Relaxed structures from a DFT study of cyclo[CH(SiI2)CHCHCHCH] adsorbed on Si-terminated MnP-type RhSi(011) (axes b < a < c)

They can include metastable forms and reference structures, such as a clean host or a free molecule. Learned potentials proposed many of the starting structures, and made any amorphous part.

A slab (C5H5I2Rh48Si49), relaxed in rev-vdW-DF2 with the first 48 atoms held:
109
Lattice="13.2151 0 0 -5.5688 11.9845 0 0 0 25" pbc="T T F"
Si 12.645 1.027 6
Si 5.431 1.414 6
Si 7.949 4.023 6
Si 0.735 4.41 6
Si 3.253 7.019 6
Si 9.255 7.406 6
Si -1.443 10.016 6
Si 4.559 10.403 6
Rh 10.353 0.718 6.726
Rh 1.421 2.201 6.726
Rh 5.657 3.714 6.726
Rh 9.94 5.197 6.726
Rh 0.961 6.71 6.726
Rh 5.244 8.194 6.726
Rh -3.735 9.707 6.726
Rh 0.548 11.19 6.726
Rh 3.475 0.243 6.992
Rh 7.711 1.756 6.992
Rh -1.221 3.239 6.992
Rh 3.015 4.752 6.992
Rh 7.298 6.235 6.992
Rh -1.681 7.748 6.992
Rh 2.602 9.231 6.992
Rh 6.838 10.744 6.992
Si 3.701 2.543 7.718
Si 9.702 2.93 7.718
Si -0.995 5.539 7.718
Si 5.006 5.926 7.718
Si 7.524 8.535 7.718
Si 0.31 8.922 7.718
Si 2.828 11.531 7.718
Si -4.386 11.918 7.718
Si 0.161 2.173 8.795
Si 6.162 2.559 8.795
Si 8.68 5.169 8.795
Si 1.466 5.556 8.795
Si 3.984 8.165 8.795
Si -3.23 8.552 8.795
Si -0.712 11.161 8.795
Si 5.289 11.548 8.795
Rh 6.848 0.35 9.521
Rh 11.084 1.863 9.521
Rh 2.152 3.346 9.521
Rh 6.388 4.859 9.521
Rh -2.544 6.343 9.521
Rh 1.692 7.856 9.521
Rh 5.975 9.339 9.521
Rh -3.004 10.852 9.521
Rh 4.221 1.397 9.737
Rh -0.481 4.389 9.73
Rh 3.753 5.912 9.737
Rh 8.044 7.387 9.732
Rh -0.948 8.916 9.743
Rh 3.36 10.392 9.741
Rh 7.567 11.911 9.728
Rh 8.449 2.926 9.762
Si 9.16 0.706 10.486
Si 1.92 1.086 10.468
Si 4.436 3.677 10.511
Si 10.45 4.075 10.504
Si -0.265 6.699 10.489
Si 5.75 7.077 10.48
Si 8.255 9.699 10.476
Si 1.066 10.072 10.493
Si 5.62 0.424 11.643
Si 0.885 3.461 11.647
Si 6.982 3.806 11.587
Si 4.723 9.428 11.64
Si 11.629 0.813 11.685
Si 9.45 6.462 11.655
Si 2.3 6.781 11.657
Si -2.387 9.774 11.664
Rh 3.311 0.189 12.24
Rh 7.645 1.582 12.249
Rh 3.023 4.55 12.25
Rh 2.407 9.133 12.247
Rh 6.825 10.568 12.234
Rh -1.405 3.163 12.27
Rh 7.135 6.173 12.264
Rh -1.679 7.563 12.285
Rh 0.686 1.159 12.486
Rh 9.185 4.152 12.54
Rh 0.326 5.633 12.507
Rh 4.532 7.165 12.505
Rh 8.83 8.635 12.504
Rh -0.168 10.159 12.483
Rh 4.102 11.549 12.497
Rh 5.061 2.645 12.68
Si 2.672 2.348 13.011
Si 5.204 4.977 13.045
Si -1.974 5.318 13.041
Si 6.523 8.354 13.047
Si -4.157 10.947 13.023
Si 0.553 7.943 13.082
Si 9.922 1.953 13.262
Si 1.811 11.307 13.298
Si 7.119 2.133 14.437
H 5.781 11.608 14.791
C 4.717 11.849 14.805
H 3.865 9.827 14.897
C 3.709 10.907 14.897
C 9.774 1.263 15.068
I 7.989 4.485 15.192
C 2.369 11.55 15.154
C 8.288 1.042 15.492
I 4.917 1.754 15.724
H 10.354 1.825 15.814
H 1.739 11.048 15.9
H 8.157 1.248 16.567

A slab (C5H5I2Rh48Si49), relaxed in rev-vdW-DF2 with the first 48 atoms held:
109
Lattice="13.2151 0 0 -5.5688 11.9845 0 0 0 25" pbc="T T F"
Si 12.645 1.027 6
Si 5.431 1.414 6
Si 7.949 4.023 6
Si 0.735 4.41 6
Si 3.253 7.019 6
Si 9.255 7.406 6
Si -1.443 10.016 6
Si 4.559 10.403 6
Rh 10.353 0.718 6.726
Rh 1.421 2.201 6.726
Rh 5.657 3.714 6.726
Rh 9.94 5.197 6.726
Rh 0.961 6.71 6.726
Rh 5.244 8.194 6.726
Rh -3.735 9.707 6.726
Rh 0.548 11.19 6.726
Rh 3.475 0.243 6.992
Rh 7.711 1.756 6.992
Rh -1.221 3.239 6.992
Rh 3.015 4.752 6.992
Rh 7.298 6.235 6.992
Rh -1.681 7.748 6.992
Rh 2.602 9.231 6.992
Rh 6.838 10.744 6.992
Si 3.701 2.543 7.718
Si 9.702 2.93 7.718
Si -0.995 5.539 7.718
Si 5.006 5.926 7.718
Si 7.524 8.535 7.718
Si 0.31 8.922 7.718
Si 2.828 11.531 7.718
Si -4.386 11.918 7.718
Si 0.161 2.173 8.795
Si 6.162 2.559 8.795
Si 8.68 5.169 8.795
Si 1.466 5.556 8.795
Si 3.984 8.165 8.795
Si -3.23 8.552 8.795
Si -0.712 11.161 8.795
Si 5.289 11.548 8.795
Rh 6.848 0.35 9.521
Rh 11.084 1.863 9.521
Rh 2.152 3.346 9.521
Rh 6.388 4.859 9.521
Rh -2.544 6.343 9.521
Rh 1.692 7.856 9.521
Rh 5.975 9.339 9.521
Rh -3.004 10.852 9.521
Rh 4.227 1.396 9.729
Rh 8.449 2.922 9.739
Rh -0.462 4.403 9.748
Rh 8.052 7.383 9.736
Rh -0.952 8.934 9.7
Rh 3.352 10.382 9.734
Rh 7.567 11.909 9.731
Rh 3.744 5.91 9.751
Si -0.278 6.744 10.376
Si 9.124 0.709 10.489
Si 1.945 1.063 10.468
Si 4.434 3.694 10.49
Si 10.45 4.085 10.527
Si 5.741 7.074 10.515
Si 8.25 9.689 10.47
Si 1.068 10.065 10.492
Si 0.928 3.357 11.612
Si 2.285 6.84 11.642
Si -2.374 9.752 11.648
Si 5.618 0.461 11.676
Si 11.688 0.777 11.668
Si 7.044 3.779 11.673
Si 9.509 6.391 11.742
Si 4.723 9.431 11.674
Rh -1.637 7.533 12.116
Rh 3.313 0.141 12.252
Rh 7.714 1.577 12.272
Rh -1.379 3.14 12.257
Rh 2.945 4.569 12.302
Rh 7.15 6.143 12.265
Rh 2.424 9.146 12.272
Rh 6.839 10.541 12.257
Rh 0.356 5.543 12.351
Rh 0.714 1.124 12.463
Rh 4.988 2.637 12.517
Rh 8.856 8.595 12.472
Rh -0.168 10.13 12.474
Rh 4.136 11.615 12.498
Rh 9.272 4.17 12.56
Rh 4.516 7.13 12.591
Si 5.27 4.911 13.031
Si 6.554 8.311 13.03
Si -4.137 10.9 13.037
Si 9.955 1.937 13.084
Si 1.825 11.306 13.07
Si 2.71 2.293 13.154
Si -1.831 5.312 13.346
Si 0.446 7.912 13.293
Si 1.454 5.219 14.4
C -1.426 5.667 15.249
C 0.14 7.57 15.217
I 3.481 6.636 15.365
C 0.079 6.039 15.504
C -2.12 6.963 15.518
C -1.267 8.011 15.465
H -1.557 9.061 15.537
H -3.203 7.043 15.638
I 1.764 2.897 15.712
H 0.894 8.101 15.816
H -1.766 4.815 15.859
H 0.303 5.853 16.573

A slab (C5H5I2Rh48Si49), relaxed in rev-vdW-DF2 with the first 48 atoms held:
109
Lattice="13.2151 0 0 -5.5688 11.9845 0 0 0 25" pbc="T T F"
Si 12.645 1.027 6
Si 5.431 1.414 6
Si 7.949 4.023 6
Si 0.735 4.41 6
Si 3.253 7.019 6
Si 9.255 7.406 6
Si -1.443 10.016 6
Si 4.559 10.403 6
Rh 10.353 0.718 6.726
Rh 1.421 2.201 6.726
Rh 5.657 3.714 6.726
Rh 9.94 5.197 6.726
Rh 0.961 6.71 6.726
Rh 5.244 8.194 6.726
Rh -3.735 9.707 6.726
Rh 0.548 11.19 6.726
Rh 3.475 0.243 6.992
Rh 7.711 1.756 6.992
Rh -1.221 3.239 6.992
Rh 3.015 4.752 6.992
Rh 7.298 6.235 6.992
Rh -1.681 7.748 6.992
Rh 2.602 9.231 6.992
Rh 6.838 10.744 6.992
Si 3.701 2.543 7.718
Si 9.702 2.93 7.718
Si -0.995 5.539 7.718
Si 5.006 5.926 7.718
Si 7.524 8.535 7.718
Si 0.31 8.922 7.718
Si 2.828 11.531 7.718
Si -4.386 11.918 7.718
Si 0.161 2.173 8.795
Si 6.162 2.559 8.795
Si 8.68 5.169 8.795
Si 1.466 5.556 8.795
Si 3.984 8.165 8.795
Si -3.23 8.552 8.795
Si -0.712 11.161 8.795
Si 5.289 11.548 8.795
Rh 6.848 0.35 9.521
Rh 11.084 1.863 9.521
Rh 2.152 3.346 9.521
Rh 6.388 4.859 9.521
Rh -2.544 6.343 9.521
Rh 1.692 7.856 9.521
Rh 5.975 9.339 9.521
Rh -3.004 10.852 9.521
Rh 4.224 1.397 9.733
Rh 3.746 5.919 9.738
Rh 8.038 7.384 9.72
Rh -0.954 8.921 9.728
Rh 3.349 10.394 9.741
Rh 7.565 11.911 9.736
Rh 8.461 2.958 9.77
Rh -0.466 4.384 9.771
Si 9.104 0.724 10.514
Si 1.931 1.081 10.456
Si 4.404 3.711 10.487
Si 10.504 4.077 10.479
Si -0.287 6.728 10.461
Si 5.74 7.082 10.483
Si 8.255 9.675 10.522
Si 1.056 10.075 10.488
Si 0.925 3.455 11.634
Si 6.919 3.763 11.628
Si 9.455 6.454 11.616
Si 5.597 0.444 11.665
Si 11.609 0.825 11.691
Si 2.313 6.795 11.676
Si 4.714 9.466 11.668
Si -2.41 9.767 11.666
Rh 7.131 6.149 12.221
Rh -1.698 7.566 12.243
Rh 3.285 0.158 12.254
Rh 7.651 1.561 12.278
Rh 2.993 4.573 12.288
Rh 2.427 9.164 12.274
Rh 6.814 10.571 12.262
Rh 0.682 1.151 12.446
Rh -1.344 3.164 12.389
Rh 9.124 4.142 12.415
Rh 0.301 5.637 12.424
Rh 4.976 2.626 12.486
Rh 4.535 7.143 12.518
Rh -0.181 10.142 12.491
Rh 4.115 11.654 12.52
Rh 8.824 8.602 12.609
Si 2.677 2.332 13.044
Si 6.494 8.344 13.023
Si -4.184 10.938 13.047
Si 5.225 4.938 13.135
Si 0.517 7.924 13.055
Si 1.799 11.336 13.082
Si -2.024 5.373 13.233
Si 9.77 2.003 13.326
Si 8.66 4.713 14.61
H 12.434 1.496 14.682
C 11.836 2.412 14.691
C -0.843 3.696 14.665
H 0.229 3.909 14.668
C 10.387 2.416 15.114
C -1.877 4.723 15.068
I 8.888 7.205 15.407
C 10.119 3.891 15.567
I 6.401 4.079 15.758
H -1.518 5.479 15.779
H 10.143 1.668 15.881
H 10.016 3.945 16.663
